Relaxed point defects in Pa2SiCuNi8 (Pmmm)

Each is one defect in a periodic cell, named by the atoms that it adds and removes. Nearby atoms may have rearranged, and its site needn't be the most stable one. Unless it was free, the lattice is the bulk crystal's, which may come from another functional.

One interstitial He atom (Cu4HeNi32Pa8Si4), relaxed in r2SCAN with the lattice free:
49
Lattice="-4.9245 0 -8.0623 4.9245 0.0001 -8.0623 -4.9244 -8.0751 0.0001" pbc="T T T"
Ni -3.73 -6.17 -14.155
He -2.429 -3.981 -14.162
Ni -1.13 -1.807 -14.155
Pa -4.894 -8.028 -12.13
Ni -2.432 -6.697 -12.147
Ni -4.879 -5.369 -12.144
Ni 0.016 -2.612 -12.144
Ni -2.432 -1.285 -12.147
Pa -2.432 -3.991 -11.827
Si -7.356 -8.028 -10.123
Si -2.432 -8.028 -10.123
Ni -6.123 -6.052 -10.132
Ni -3.665 -6.053 -10.115
Ni -1.198 -6.053 -10.115
Cu -4.893 -3.991 -10.125
Cu 0.029 -3.991 -10.125
Ni -3.665 -1.929 -10.115
Ni -1.198 -1.929 -10.116
Ni 1.26 -1.929 -10.133
Pa -4.894 -8.028 -8.117
Ni -7.356 -6.697 -8.101
Ni -2.432 -6.725 -8.107
Ni -4.908 -5.369 -8.104
Ni 0.044 -5.369 -8.103
Ni -4.908 -2.612 -8.104
Ni 0.045 -2.612 -8.104
Ni -2.431 -1.256 -8.108
Ni 2.493 -1.285 -8.1
Pa -2.432 -3.991 -8.044
Si -7.356 -8.051 -6.092
Si -2.432 -8.004 -6.092
Ni -6.058 -6.17 -6.093
Ni -3.659 -6.043 -6.092
Ni -1.206 -6.042 -6.092
Cu -4.874 -3.99 -6.093
Cu 0.012 -3.99 -6.093
Ni -3.657 -1.938 -6.092
Ni -1.205 -1.938 -6.092
Ni 1.193 -1.808 -6.093
Pa -4.894 -8.028 -4.068
Ni -2.432 -6.726 -4.077
Ni -4.909 -5.369 -4.082
Pa -2.432 -3.991 -4.15
Ni 0.046 -2.612 -4.082
Ni -2.431 -1.255 -4.077
Ni -3.666 -6.053 -2.07
Ni -1.198 -1.929 -2.07
Pa -2.432 -3.991 -0.369
Pa -4.894 -8.028 -0.055
